Relaxed structures from a DFT study of these cases:
- an O vacancy with added N near the interface of amorphous Al2O3 on amorphous InGa3Zn2O8
- an O vacancy near the interface of amorphous Al2O3 on amorphous InGa3Zn2O8

They can include metastable forms and reference structures, such as a clean host or a free molecule. Learned potentials proposed many of the starting structures, and made any amorphous part.

A periodic cell (Al52Ga30In10NO157Zn20, charge +4, net moment 1 μB), relaxed in HSE06:
270
Lattice="11 0 0 0 11 0 0 0 25.3497" pbc="T T T"
Ga 8.303 3.938 0.233
O 7.861 9.388 0.205
In 2.568 3.853 0.333
O 0.307 9.907 0.288
O 5.531 7.109 0.39
Zn 7.395 0.301 0.575
Zn 3.662 0.663 0.679
Ga 5.551 5.229 0.909
Ga 9.586 9.118 0.915
Ga 3.418 7.269 0.989
O 3.688 5.407 1.129
O 8.888 5.515 1.061
O 5.924 3.239 1.158
In 10.941 6.198 1.212
O 1.514 7.702 1.196
O 9.013 2.874 1.575
Zn 10.958 2.916 1.627
O 0.401 1.039 1.724
O 3.054 2.313 1.654
O 3.304 10.14 1.785
Zn 1.475 9.652 1.889
O 8.995 10.549 2.133
O 6.272 0.407 2.177
O 9.851 7.801 2.308
O 0.656 4.539 2.367
Ga 6.057 2.152 2.605
O 5.989 5.568 2.745
Zn 8.265 6.424 2.701
O 3.963 7.78 2.723
O 7.207 8.034 2.97
Ga 10.313 0.415 3.066
Zn 8.717 3.66 3.256
Ga 2.822 2.06 3.431
Ga 5.618 7.319 3.381
In 7.297 10.033 3.392
Ga 3.885 9.967 3.486
O 0.369 9.857 3.568
O 4.652 2.618 3.839
Zn 4.732 4.645 3.849
Ga 10.661 8.12 3.939
O 7.258 2.493 3.971
O 0.925 6.797 3.957
Ga 1.224 4.894 4.066
O 2.9 0.427 4.185
O 8.721 5.26 4.244
Zn 2.789 7.191 4.247
O 9.967 1.818 4.255
O 5.457 9.777 4.393
O 1.732 3.003 4.539
O 3.084 5.261 4.675
O 3 8.949 5
O 8.499 10.69 4.986
Zn 1.599 10.331 5.053
Ga 8.28 1.532 5.212
O 5.2 7.24 5.2
Ga 5.464 2.524 5.541
O 5.903 4.329 5.625
O 9.94 8.062 5.608
Zn 10.736 2.896 5.737
O 0.481 4.729 5.809
Ga 4.657 8.878 5.961
In 7.844 4.943 6.105
O 6.63 1.282 6.229
O 8.766 2.891 6.485
In 2.414 3.917 6.464
Zn 4.855 5.864 6.453
Zn 10.629 6.354 6.494
O 4.014 2.498 6.721
In 8.942 9.542 6.67
O 0.585 10.381 6.652
O 4.499 10.458 7
O 6.954 9.162 7.255
O 0.904 2.489 7.375
Ga 6.27 10.86 7.392
O 9.069 5.793 7.467
O 1.109 7.149 7.465
Zn 1.608 0.694 7.555
O 3.567 5.13 7.75
Ga 0.745 8.873 7.733
O 6.231 6.028 7.825
O 4.168 8.049 7.793
O 8.653 0.258 8.103
Zn 2.736 6.786 8.345
Ga 4.376 1.929 8.42
In 7.917 2.235 8.405
O 10.006 8.97 8.468
Ga 3.795 9.782 8.648
O 6.023 1.161 8.763
O 3.054 0.755 8.85
In 6.099 7.844 8.863
O 1.988 9.455 8.912
Ga 5.381 4.836 9.035
Ga 0.188 2.692 9.082
O 7.021 3.94 9.16
Zn 8.66 5.092 9.183
O 9.513 3.213 9.559
O 0.093 0.9 9.712
O 4.328 3.299 9.656
O 5.345 9.671 9.694
O 1.366 3.94 9.763
Ga 9.473 10.941 9.772
Ga 9.444 7.971 9.879
O 7.701 7.507 10.142
Zn 1.74 10.999 10.242
O 5.002 6.203 10.264
O 9.924 6.28 10.442
Zn 6.217 0.208 10.557
O 8.143 0.945 10.687
Ga 2.811 3.243 10.669
O 2.05 6.864 10.708
O 9.833 9.486 11.008
In 0.576 5.323 11.2
O 2.78 9.838 11.341
O 2.321 1.676 11.484
Ga 3.683 6.22 11.467
In 9.057 2.59 11.684
Zn 8.119 6.461 11.77
Ga 2.072 8.336 11.938
O 5.701 3.825 11.953
O 3.03 4.554 11.992
O 5.287 0.824 12.182
O 10.948 3.47 12.151
O 8.23 4.62 12.205
Zn 3.529 0.162 12.494
Ga 0.993 1.562 12.806
O 3.532 7.471 12.837
Ga 9.873 9.149 12.841
N 5.276 3.284 12.852
O 10.202 1.123 13.001
O 8.337 8.029 13.018
O 0.57 8.308 13.054
O 0.607 5.688 13.308
O 7.729 2.403 13.522
O 1.885 0.098 13.589
Ga 6.354 1.175 13.607
Zn 3.328 3.839 13.755
Al 0.263 4.079 13.884
Al 8.129 4.13 13.875
O 1.568 2.838 14.025
Ga 7.189 8.718 14.289
O 6.745 10.48 14.301
Al 0.646 7.068 14.374
O 9.738 9.944 14.494
O 9.687 4.005 14.616
Al 3.788 7.499 14.621
Ga 9.738 0.828 14.789
O 7.466 5.527 14.762
O 4.203 5.675 14.899
O 5.744 7.644 14.972
O 3.413 9.261 15.096
O 2.142 6.863 15.243
Al 2.084 10.508 15.216
O 5.567 1.529 15.301
O 10.245 7.322 15.414
Al 5.844 5.778 15.584
O 3.305 3.481 15.693
O 0.905 4.35 15.842
O 10.764 1.958 15.925
Al 1.605 2.53 15.927
Al 2.593 5.24 15.946
Al 8.643 6.564 15.855
O 8.388 0.458 16.029
O 8.081 8.331 15.981
Al 6.573 0.215 16.07
O 2.446 0.981 16.113
Al 10.032 9.028 16.07
O 0.749 9.677 16.063
Al 4.778 2.73 16.379
Al 10.032 3.702 16.397
O 5.856 4.152 16.497
Al 4.084 9.332 16.744
O 5.746 9.805 16.68
O 8.315 3.032 16.752
O 9.14 5.267 16.915
Al 6.365 8.14 16.951
O 6.862 6.366 17.054
O 4.356 7.652 17.19
Al 7.453 4.476 17.289
Al 8.355 1.477 17.463
O 2.751 5.375 17.676
O 2.957 10.165 17.669
O 6.706 1.043 17.761
O 1.679 2.628 17.841
Al 1.226 9.609 17.82
O 4.326 1.95 17.904
Al 2.739 0.977 18.089
O 10.275 9.134 18.051
O 10.418 3.49 18.198
O 1.542 7.925 18.227
Al 3.079 7.026 18.309
O 0.942 0.241 18.503
Al 1.421 4.369 18.459
O 9.502 0.935 18.605
Al 0.069 1.868 18.606
O 0.291 5.703 18.596
O 6.936 8.411 18.576
O 7.663 4.795 19.017
Al 9.627 5.052 18.953
Al 7.423 6.753 19.038
Al 10.917 7.39 18.995
Al 5.614 1.594 19.064
O 9.161 6.859 19.058
Al 9.616 10.312 19.352
O 4.717 9.15 19.748
Al 6.42 9.646 19.81
O 3.043 0.683 19.905
O 3.589 6.728 19.946
O 6.26 2.857 20.137
O 6.098 6.354 20.129
O 2.027 4.226 20.155
O 8.138 10.057 20.191
O 5.985 0.41 20.297
O 0.566 1.911 20.288
Al 1.23 0.167 20.427
O 1.987 9.495 20.481
Al 6.277 4.618 20.555
O 9.907 4.713 20.675
O 0.258 7.38 20.728
Al 3.641 10.143 20.742
O 10.591 10.392 20.765
Al 5.011 7.636 20.898
Al 3.076 5.421 20.958
Al 1.43 2.981 21.295
O 4.523 4.479 21.384
O 6.477 8.689 21.407
Al 6.811 1.642 21.5
Al 0.17 5.753 21.594
Al 1.752 8.077 21.586
O 3.615 8.412 21.939
Al 7.85 9.64 21.906
O 8.442 2.366 21.951
O 7.323 4.866 22.019
O 1.93 6.225 22.024
Al 8.989 4.207 22.111
O 1.22 0.332 22.241
O 2.783 2.444 22.318
O 0.52 3.973 22.399
O 4.069 10.946 22.413
Al 4.292 3.265 22.628
Al 10.798 10.215 22.564
O 7.144 0.117 22.674
O 9.274 9.081 22.747
O 5.759 2.329 22.794
O 5.181 6.657 22.814
O 9.895 5.943 22.854
Al 2.646 0.797 23.033
O 0.898 8.802 23.062
Al 6.641 5.845 23.331
Al 9.376 7.465 23.538
Al 4.279 8.007 23.508
Al 5.509 10.868 23.452
Al 8.867 1.767 23.571
O 10.162 0.581 23.876
O 9.374 3.601 23.943
O 7.661 7.17 23.929
Al 0.132 4.003 24.076
O 5.509 9.195 24.066
O 4.203 3.487 24.377
O 2.237 0.541 24.692
Al 5.834 2.597 24.716
O 6.671 4.643 24.709
O 2.966 7.984 24.651
O 7.624 1.955 24.83
Al 1.128 8.388 24.797
O 5.27 0.85 24.913
O 0.995 5.181 25.019
O 10.341 7.715 25.001
Al 6.68 8.226 24.992
O 0.681 2.632 25.062
Al 0.534 0.762 25.224

A periodic cell (Al52Ga30In10NO157Zn20, charge +4, net moment 1 μB), relaxed in HSE06:
270
Lattice="11 0 0 0 11 0 0 0 25.3497" pbc="T T T"
Ga 8.301 3.937 0.234
O 7.862 9.387 0.207
In 2.567 3.854 0.334
O 0.306 9.907 0.289
O 5.528 7.111 0.391
Zn 7.408 0.303 0.577
Zn 3.661 0.661 0.676
Ga 5.55 5.229 0.907
Ga 9.587 9.117 0.918
Ga 3.418 7.27 0.989
O 3.688 5.408 1.131
O 8.891 5.512 1.061
O 5.924 3.238 1.157
In 10.942 6.197 1.212
O 1.514 7.702 1.198
O 3.052 2.311 1.65
O 9.012 2.87 1.574
Zn 10.957 2.913 1.628
O 0.401 1.036 1.73
O 3.304 10.135 1.778
Zn 1.473 9.656 1.89
O 8.998 10.55 2.131
O 6.275 0.404 2.172
O 9.853 7.799 2.31
O 0.658 4.535 2.363
Ga 6.061 2.147 2.6
O 5.99 5.565 2.744
Zn 8.268 6.419 2.7
O 3.966 7.781 2.724
O 7.211 8.03 2.966
Ga 10.312 0.413 3.075
Zn 8.721 3.651 3.257
Ga 2.824 2.051 3.426
Ga 5.622 7.316 3.379
In 7.3 10.029 3.388
Ga 3.886 9.955 3.478
O 0.371 9.856 3.573
O 4.654 2.611 3.831
Zn 4.733 4.636 3.842
Ga 10.667 8.116 3.939
O 7.261 2.487 3.968
O 0.928 6.79 3.955
Ga 1.225 4.886 4.063
O 2.904 0.418 4.179
O 8.723 5.253 4.242
Zn 2.791 7.183 4.245
O 9.966 1.819 4.264
O 5.459 9.767 4.384
O 1.735 2.996 4.534
O 3.086 5.255 4.669
O 3.003 8.941 5
O 8.512 10.683 4.976
Zn 1.607 10.326 5.056
Ga 8.277 1.524 5.216
O 5.209 7.233 5.199
Ga 5.465 2.508 5.532
O 5.904 4.314 5.622
O 9.954 8.056 5.612
Zn 10.723 2.898 5.754
O 0.482 4.721 5.805
Ga 4.663 8.874 5.954
In 7.844 4.933 6.099
O 6.624 1.258 6.207
Zn 4.86 5.852 6.442
O 8.754 2.883 6.497
In 2.417 3.899 6.451
Zn 10.632 6.344 6.496
O 4.012 2.477 6.708
In 8.954 9.539 6.664
O 0.592 10.367 6.656
O 4.512 10.447 7.001
O 6.966 9.151 7.248
O 0.909 2.49 7.383
Ga 6.286 10.852 7.393
O 9.065 5.788 7.459
O 1.11 7.131 7.478
Zn 1.592 0.689 7.566
O 3.574 5.108 7.732
Ga 0.75 8.858 7.737
O 6.231 6.006 7.825
O 4.176 8.036 7.786
O 8.646 0.256 8.089
Zn 2.753 6.763 8.328
Ga 4.372 1.909 8.406
In 7.925 2.239 8.436
O 10.01 8.98 8.472
Ga 3.801 9.771 8.643
O 3.052 0.737 8.849
O 6.027 1.161 8.751
In 6.106 7.839 8.842
O 1.999 9.426 8.918
Ga 5.375 4.807 9.022
Ga 0.214 2.69 9.101
O 7.032 3.945 9.212
Zn 8.663 5.105 9.186
O 9.538 3.224 9.562
O 4.343 3.275 9.646
O 0.099 0.884 9.697
O 5.353 9.669 9.688
O 1.402 3.919 9.803
Ga 9.472 10.937 9.757
Ga 9.44 7.977 9.878
O 7.697 7.496 10.133
O 4.927 6.181 10.223
Zn 1.737 10.97 10.242
O 9.936 6.288 10.404
Zn 6.189 0.233 10.559
O 8.141 0.962 10.655
Ga 2.856 3.202 10.696
O 2.03 6.808 10.764
O 9.822 9.493 11.01
In 0.53 5.289 11.202
O 2.764 9.812 11.354
O 2.304 1.645 11.487
Ga 3.666 6.196 11.516
In 9.044 2.596 11.682
Zn 8.11 6.481 11.784
O 3.155 4.464 12.041
Ga 2.05 8.313 11.954
O 5.239 0.872 12.161
O 10.981 3.412 12.157
O 8.433 4.654 12.212
N 5.805 5.555 12.378
Zn 3.5 0.16 12.492
O 5.787 4.433 12.581
Ga 0.955 1.556 12.793
Ga 9.863 9.157 12.846
O 3.499 7.466 12.867
O 10.155 1.12 13.023
O 8.322 8.053 13.019
O 0.538 8.28 13.054
O 0.607 5.65 13.314
O 7.617 2.478 13.438
O 1.843 0.083 13.587
Ga 6.311 1.204 13.569
Zn 3.274 3.795 13.776
Al 0.243 4.047 13.896
Al 8.13 4.146 13.854
O 1.536 2.797 14.053
Ga 7.178 8.741 14.292
O 6.727 10.507 14.276
Al 0.625 7.042 14.371
O 9.743 9.934 14.511
O 9.67 3.942 14.63
Al 3.769 7.503 14.648
Ga 9.754 0.808 14.817
O 7.469 5.533 14.766
O 4.191 5.701 14.961
O 5.747 7.655 14.981
O 3.401 9.265 15.108
Al 2.068 10.505 15.213
O 5.549 1.558 15.277
O 2.114 6.863 15.252
O 10.232 7.308 15.419
Al 5.842 5.789 15.608
O 3.308 3.476 15.676
O 0.899 4.338 15.85
Al 1.592 2.514 15.943
Al 8.625 6.567 15.871
Al 6.555 0.235 16.042
O 8.367 0.472 16.016
O 10.76 1.935 15.971
Al 2.585 5.249 15.955
O 8.079 8.344 15.985
O 2.444 0.972 16.116
Al 10.035 9.012 16.079
O 0.745 9.674 16.076
Al 4.78 2.742 16.383
Al 10.022 3.691 16.413
O 5.856 4.161 16.517
O 5.74 9.819 16.664
O 8.313 3.026 16.786
Al 4.08 9.342 16.753
O 9.135 5.261 16.919
Al 6.366 8.159 16.946
O 6.871 6.379 17.06
O 4.352 7.662 17.196
Al 7.453 4.473 17.304
Al 8.339 1.463 17.469
O 6.682 1.05 17.747
O 2.744 5.371 17.683
O 2.958 10.169 17.689
O 1.681 2.624 17.846
Al 1.23 9.609 17.831
O 4.317 1.961 17.904
Al 2.736 0.979 18.096
O 10.274 9.128 18.061
O 10.429 3.496 18.211
O 1.542 7.925 18.233
Al 3.077 7.026 18.312
O 0.936 0.24 18.51
Al 1.405 4.367 18.462
O 9.493 0.928 18.607
Al 0.062 1.862 18.604
O 0.285 5.711 18.598
O 6.93 8.423 18.575
O 7.66 4.804 19.027
Al 9.623 5.061 18.958
Al 7.417 6.764 19.039
Al 10.913 7.396 19
Al 5.606 1.6 19.063
O 9.155 6.867 19.059
Al 9.613 10.308 19.359
O 4.713 9.155 19.754
Al 6.416 9.652 19.815
O 3.04 0.688 19.912
O 3.585 6.731 19.949
O 6.257 2.862 20.135
O 6.094 6.361 20.129
O 2.018 4.228 20.157
O 8.135 10.056 20.196
O 5.987 0.417 20.293
O 0.559 1.912 20.288
Al 1.225 0.17 20.431
O 1.981 9.498 20.483
Al 6.275 4.625 20.555
O 9.903 4.719 20.678
O 0.253 7.383 20.733
Al 3.635 10.146 20.746
O 10.586 10.393 20.772
Al 5.006 7.639 20.902
Al 3.07 5.422 20.958
Al 1.424 2.981 21.296
O 4.519 4.482 21.383
O 6.473 8.693 21.412
Al 6.808 1.646 21.499
Al 0.167 5.755 21.598
Al 1.748 8.079 21.589
O 3.61 8.415 21.942
Al 7.847 9.641 21.911
O 8.44 2.37 21.951
O 7.32 4.87 22.02
O 1.926 6.226 22.025
Al 8.986 4.211 22.114
O 1.217 0.336 22.244
O 2.78 2.447 22.32
O 0.514 3.973 22.401
O 4.067 10.949 22.414
Al 4.289 3.269 22.628
Al 10.795 10.217 22.57
O 7.141 0.121 22.674
O 5.756 2.333 22.792
O 5.179 6.66 22.815
O 9.271 9.082 22.752
O 9.892 5.943 22.858
Al 2.644 0.8 23.034
O 0.896 8.805 23.065
Al 6.638 5.848 23.332
Al 9.373 7.466 23.541
Al 4.277 8.009 23.51
Al 5.507 10.87 23.453
Al 8.865 1.768 23.57
O 10.159 0.581 23.879
O 9.371 3.601 23.944
O 7.659 7.173 23.932
Al 0.13 4.002 24.078
O 5.508 9.197 24.069
O 4.202 3.491 24.377
O 2.233 0.541 24.693
Al 5.831 2.597 24.715
O 6.67 4.646 24.71
O 2.964 7.984 24.652
O 7.622 1.955 24.829
Al 1.128 8.389 24.799
O 5.265 0.854 24.91
O 0.995 5.181 25.018
O 10.341 7.715 25.004
Al 6.678 8.228 24.995
O 0.677 2.631 25.064
Al 0.532 0.762 25.227

A periodic cell (Al52Ga30In10NO157Zn20, charge +3, net moment 2 μB), relaxed in HSE06:
270
Lattice="11 0 0 0 11 0 0 0 25.3497" pbc="T T T"
Ga 8.299 3.958 0.246
O 7.865 9.381 0.201
In 2.556 3.852 0.339
O 0.299 9.908 0.289
O 5.524 7.116 0.394
Zn 7.453 0.303 0.598
Zn 3.649 0.656 0.671
Ga 5.538 5.227 0.904
Ga 9.585 9.106 0.921
Ga 3.417 7.277 0.981
O 3.678 5.414 1.115
O 8.898 5.526 1.074
O 5.907 3.228 1.152
In 10.952 6.197 1.224
O 1.511 7.707 1.19
O 3.042 2.302 1.646
O 8.986 2.889 1.593
Zn 10.932 2.908 1.641
O 0.379 1.033 1.73
O 3.297 10.124 1.765
Zn 1.462 9.66 1.894
O 8.989 10.552 2.126
O 6.273 0.388 2.16
O 9.856 7.8 2.318
O 0.671 4.521 2.356
Ga 6.054 2.131 2.592
O 5.984 5.559 2.733
Zn 8.273 6.416 2.729
O 3.962 7.782 2.716
O 7.209 8.029 2.959
Ga 10.303 0.404 3.089
Zn 8.686 3.662 3.29
Ga 2.826 2.042 3.426
Ga 5.62 7.311 3.368
In 7.292 10.025 3.401
Ga 3.877 9.933 3.468
O 0.366 9.85 3.578
O 4.654 2.59 3.826
Zn 4.757 4.622 3.863
O 0.935 6.769 3.921
O 7.254 2.457 3.96
Ga 10.68 8.101 3.95
Ga 1.24 4.864 4.063
O 2.892 0.399 4.16
Zn 2.794 7.165 4.243
O 9.965 1.821 4.266
O 8.674 5.257 4.285
O 5.449 9.749 4.377
O 1.745 2.988 4.532
O 3.094 5.244 4.663
O 2.992 8.927 4.988
O 8.539 10.668 4.969
Zn 1.607 10.325 5.07
Ga 8.276 1.512 5.219
O 5.199 7.217 5.182
Ga 5.465 2.487 5.533
O 5.888 4.295 5.611
O 9.982 8.027 5.624
Zn 10.694 2.905 5.776
O 0.489 4.709 5.802
Ga 4.643 8.847 5.955
O 6.621 1.218 6.184
In 7.798 4.975 6.177
Zn 4.809 5.85 6.434
O 8.739 2.872 6.499
In 2.413 3.883 6.472
Zn 10.672 6.325 6.546
O 4.014 2.457 6.707
In 8.996 9.53 6.673
O 0.594 10.313 6.668
O 4.515 10.426 6.989
O 7.001 9.136 7.246
O 0.898 2.459 7.371
Ga 6.287 10.82 7.384
O 9.113 5.76 7.501
O 1.192 7.077 7.502
Zn 1.552 0.648 7.615
O 3.58 5.088 7.739
O 6.265 5.988 7.742
Ga 0.788 8.795 7.748
O 4.185 8.014 7.769
O 8.695 0.236 8.086
Ga 4.382 1.896 8.406
In 7.94 2.213 8.442
Zn 2.793 6.726 8.53
O 10.038 8.903 8.46
Ga 3.817 9.748 8.637
O 6.043 1.141 8.734
O 3.069 0.715 8.842
In 6.117 7.802 8.827
O 2.014 9.414 8.93
Ga 5.394 4.804 8.995
Ga 0.22 2.674 9.098
O 7.047 3.943 9.147
Zn 8.7 5.083 9.233
O 9.545 3.193 9.565
O 4.371 3.263 9.646
O 0.132 0.854 9.669
O 5.386 9.653 9.661
O 1.42 3.9 9.751
Ga 9.492 10.923 9.764
Ga 9.456 7.921 9.876
O 4.88 6.237 10.085
O 7.716 7.4 10.11
Zn 1.777 10.959 10.265
Zn 6.21 0.214 10.548
O 9.988 6.257 10.455
O 8.157 0.956 10.641
Ga 2.869 3.203 10.677
O 2.152 6.797 10.711
O 9.806 9.466 10.986
In 0.655 5.293 11.202
O 2.82 9.796 11.359
O 2.328 1.637 11.461
Ga 3.841 6.116 11.563
In 9.071 2.586 11.691
Zn 8.104 6.421 11.799
Ga 2.134 8.266 11.922
O 2.999 4.496 12.005
O 5.271 0.85 12.148
O 10.997 3.428 12.139
O 8.302 4.581 12.187
Zn 3.533 0.155 12.498
O 5.561 5.179 12.567
Ga 1 1.588 12.788
Ga 9.884 9.135 12.819
O 3.56 7.428 12.871
O 10.211 1.106 12.97
O 8.33 8.03 12.999
O 0.585 8.295 13.011
N 5.48 4.144 13.23
O 0.582 5.677 13.3
O 7.754 2.359 13.513
O 1.881 0.108 13.578
Ga 6.322 1.222 13.56
Zn 3.466 3.755 13.743
Al 0.259 4.066 13.877
Al 8.064 4.115 13.854
O 1.59 2.84 14.026
Al 0.627 7.067 14.343
Ga 7.193 8.74 14.274
O 6.726 10.503 14.269
O 9.729 9.948 14.462
O 9.663 3.982 14.588
Al 3.766 7.512 14.669
Ga 9.72 0.844 14.752
O 7.508 5.551 14.777
O 5.765 7.671 14.991
O 4.169 5.763 15.07
O 3.398 9.28 15.11
O 2.094 6.887 15.244
Al 2.065 10.522 15.201
O 5.55 1.554 15.268
O 10.237 7.339 15.392
Al 5.859 5.769 15.558
O 3.303 3.492 15.694
O 0.887 4.348 15.839
Al 8.648 6.577 15.848
O 10.757 1.955 15.912
Al 1.608 2.538 15.91
Al 2.586 5.26 15.94
Al 6.562 0.233 16.025
O 8.383 0.458 16.006
O 8.09 8.354 15.977
Al 10.011 9.043 16.046
O 2.441 0.984 16.11
O 0.726 9.702 16.056
Al 4.782 2.751 16.368
Al 10.035 3.713 16.372
O 5.874 4.153 16.501
O 5.736 9.837 16.668
O 8.33 3.045 16.754
Al 4.074 9.372 16.756
O 9.149 5.283 16.918
Al 6.342 8.154 16.916
O 6.859 6.38 17.059
O 4.336 7.699 17.207
Al 7.461 4.489 17.279
Al 8.354 1.48 17.435
O 6.7 1.071 17.728
O 2.711 5.389 17.677
O 2.94 10.188 17.687
O 1.674 2.628 17.835
Al 1.207 9.628 17.807
O 4.323 1.964 17.895
Al 2.729 0.999 18.083
O 10.261 9.149 18.05
O 10.439 3.517 18.189
O 1.524 7.95 18.233
Al 3.055 7.041 18.294
Al 1.38 4.378 18.443
O 0.919 0.249 18.508
O 9.488 0.954 18.599
Al 0.061 1.88 18.594
O 0.275 5.734 18.61
O 6.909 8.431 18.553
Al 9.613 5.078 18.94
Al 5.624 1.615 19.04
O 7.657 4.806 19.011
Al 7.399 6.77 19.002
Al 10.894 7.42 18.995
O 9.138 6.882 19.057
Al 9.607 10.33 19.343
O 4.702 9.172 19.747
Al 6.41 9.659 19.793
O 3.02 0.706 19.907
O 3.574 6.741 19.932
O 6.259 2.87 20.132
O 2.002 4.233 20.145
O 6.086 6.367 20.115
O 8.128 10.064 20.18
O 5.98 0.427 20.275
O 0.544 1.923 20.283
Al 1.213 0.182 20.423
Al 6.276 4.634 20.541
O 1.977 9.514 20.497
O 9.892 4.727 20.665
O 0.239 7.404 20.732
Al 3.628 10.17 20.732
O 10.574 10.405 20.765
Al 3.06 5.427 20.934
Al 4.993 7.652 20.872
Al 1.414 2.99 21.288
O 4.51 4.489 21.369
O 6.464 8.696 21.394
Al 6.8 1.653 21.492
Al 0.154 5.766 21.578
Al 1.743 8.086 21.583
O 3.608 8.403 21.935
Al 7.838 9.644 21.893
O 8.435 2.374 21.953
O 7.317 4.873 22.015
O 1.914 6.227 22.007
Al 8.986 4.216 22.105
O 1.201 0.353 22.24
O 2.771 2.46 22.318
O 0.491 3.97 22.396
O 4.055 10.953 22.406
Al 4.283 3.283 22.623
Al 10.787 10.224 22.561
O 7.124 0.121 22.658
O 9.261 9.088 22.743
O 5.751 2.346 22.787
O 9.885 5.95 22.847
O 5.177 6.647 22.83
Al 2.633 0.809 23.029
O 0.889 8.813 23.062
Al 6.64 5.846 23.332
Al 5.496 10.868 23.447
Al 9.37 7.473 23.536
Al 4.276 8.002 23.501
Al 8.857 1.777 23.573
O 10.147 0.585 23.88
O 7.658 7.173 23.93
O 9.359 3.61 23.951
Al 0.121 4.005 24.077
O 5.505 9.195 24.06
O 4.196 3.5 24.375
O 2.959 7.988 24.643
O 2.218 0.545 24.686
Al 5.821 2.588 24.715
O 6.675 4.651 24.718
O 7.614 1.941 24.831
Al 1.123 8.393 24.795
O 5.237 0.857 24.893
O 0.989 5.184 25.014
O 10.338 7.714 25
Al 6.674 8.228 24.991
O 0.66 2.634 25.069
Al 0.519 0.764 25.228
